Relaxed surfaces of HfTi2N3 (Immm)

Miller indices refer to the conventional cell with roughly a = 3.1 Å, b = 9.2 Å, c = 4.3 Å. A slab's termination, or an adsorbate's site, needn't be the most stable one. Unless it was free, the lattice is the bulk crystal's, which may come from another functional.

A (130) slab with OH added as an adsorbate (1 H, 8 Hf, 24 N, 1 O and 16 Ti atoms), relaxed in r2SCAN with the first 24 atoms held:
50
Lattice="2.1732 6.5255 0 -8.693 0 0 0 0 21.5835" pbc="T T F"
N -4.346 2.15 6.249
N 0 2.15 6.249
N -6.52 4.359 6.222
N -2.173 4.359 6.222
N -6.52 0.035 6.276
N -2.173 0.035 6.276
Hf -4.346 4.377 6.323
Hf 0 4.377 6.323
Ti -4.346 0.036 6.446
Ti 0 0.036 6.446
Ti -6.52 2.115 6.441
Ti -2.173 2.115 6.441
N -6.52 2.18 8.434
N -2.173 2.18 8.434
N -4.346 4.38 8.402
N 0 4.38 8.402
N -6.52 6.503 8.411
N -2.173 6.503 8.411
Hf -4.346 2.185 8.499
Hf 0 2.185 8.499
Ti -6.52 4.376 8.506
Ti -2.173 4.376 8.506
Ti -4.346 6.505 8.504
Ti 0 6.505 8.504
Ti -2.166 2.21 10.572
Ti -6.526 2.274 10.591
Ti -4.419 4.32 10.583
Ti 0.073 4.329 10.58
Hf -6.515 6.469 10.599
Hf -2.178 6.508 10.576
N -6.519 0.009 10.661
N -2.174 0.003 10.657
N -4.347 2.195 10.675
N 0.001 2.189 10.679
N -6.519 4.328 10.713
N -2.174 4.323 10.677
Ti -6.507 0.068 12.636
Ti -2.187 0.071 12.635
Ti -4.331 2.149 12.626
Ti -0.015 2.149 12.627
Hf -2.173 4.328 12.746
N -4.354 0.028 12.832
N 0.01 0.045 12.817
N -6.524 2.146 12.775
N -2.17 2.154 12.815
N 0.004 4.347 12.786
N -4.35 4.352 12.784
Hf -6.52 4.341 13.152
O -6.51 4.334 15.101
H -6.647 3.857 15.914

A (130) slab with OH added as an adsorbate (1 H, 8 Hf, 24 N, 1 O and 16 Ti atoms), relaxed in r2SCAN with the first 24 atoms held:
50
Lattice="2.1732 6.5255 0 -8.693 0 0 0 0 21.5835" pbc="T T F"
N -4.346 2.15 6.249
N 0 2.15 6.249
N -6.52 4.359 6.222
N -2.173 4.359 6.222
N -6.52 0.035 6.276
N -2.173 0.035 6.276
Hf -4.346 4.377 6.323
Hf 0 4.377 6.323
Ti -4.346 0.036 6.446
Ti 0 0.036 6.446
Ti -6.52 2.115 6.441
Ti -2.173 2.115 6.441
N -6.52 2.18 8.434
N -2.173 2.18 8.434
N -4.346 4.38 8.402
N 0 4.38 8.402
N -6.52 6.503 8.411
N -2.173 6.503 8.411
Hf -4.346 2.185 8.499
Hf 0 2.185 8.499
Ti -6.52 4.376 8.506
Ti -2.173 4.376 8.506
Ti -4.346 6.505 8.504
Ti 0 6.505 8.504
Ti -6.522 2.18 10.578
Ti -2.174 2.192 10.574
Ti -4.351 4.34 10.556
Ti 0.006 4.33 10.572
Hf -6.486 6.515 10.586
Hf -2.206 6.506 10.579
N -4.349 2.197 10.682
N 0.002 2.198 10.68
N -6.518 4.317 10.685
N -2.175 4.316 10.684
N -4.345 6.519 10.697
N 0 6.521 10.66
Ti -2.184 0.054 12.627
Ti -4.341 2.133 12.63
Ti -0.006 2.147 12.632
N -4.327 0.021 12.811
N -0.023 0.035 12.817
N -2.171 2.139 12.807
N -6.521 2.162 12.765
Hf -6.508 4.331 12.759
N -4.345 4.299 12.793
Hf -2.183 4.322 12.763
N 0.002 4.345 12.858
Ti -6.499 0.099 12.981
O -6.492 0.009 14.845
H -7.245 0.263 15.382

A (130) slab (8 Hf, 24 N and 16 Ti atoms), relaxed in r2SCAN with the first 24 atoms held:
48
Lattice="2.1732 6.5255 0 -8.693 0 0 0 0 21.5835" pbc="T T F"
N -4.346 2.15 6.249
N 0 2.15 6.249
N -6.52 4.359 6.222
N -2.173 4.359 6.222
N -6.52 0.035 6.276
N -2.173 0.035 6.276
Hf -4.346 4.377 6.323
Hf 0 4.377 6.323
Ti -4.346 0.036 6.446
Ti 0 0.036 6.446
Ti -6.52 2.115 6.441
Ti -2.173 2.115 6.441
N -6.52 2.18 8.434
N -2.173 2.18 8.434
N -4.346 4.38 8.402
N 0 4.38 8.402
N -6.52 6.503 8.411
N -2.173 6.503 8.411
Hf -4.346 2.185 8.499
Hf 0 2.185 8.499
Ti -6.52 4.376 8.506
Ti -2.173 4.376 8.506
Ti -4.346 6.505 8.504
Ti 0 6.505 8.504
Ti -6.521 2.199 10.567
Ti -2.172 2.194 10.57
Ti -4.346 4.324 10.57
Ti 0.002 4.321 10.57
Hf -6.518 6.513 10.58
Hf -2.173 6.514 10.579
N -4.345 2.198 10.677
N -0.001 2.196 10.676
N -6.519 4.32 10.685
N -2.173 4.319 10.684
N -4.345 6.522 10.655
N 0 6.518 10.654
Ti -6.516 0.063 12.639
Ti -2.175 0.058 12.638
Ti -4.338 2.138 12.634
Ti -0.005 2.135 12.634
N -4.348 0.023 12.833
N 0.005 0.023 12.832
N -6.521 2.138 12.804
N -2.17 2.139 12.81
Hf -6.518 4.322 12.76
Hf -2.172 4.322 12.758
N -4.346 4.341 12.859
N 0.003 4.338 12.858
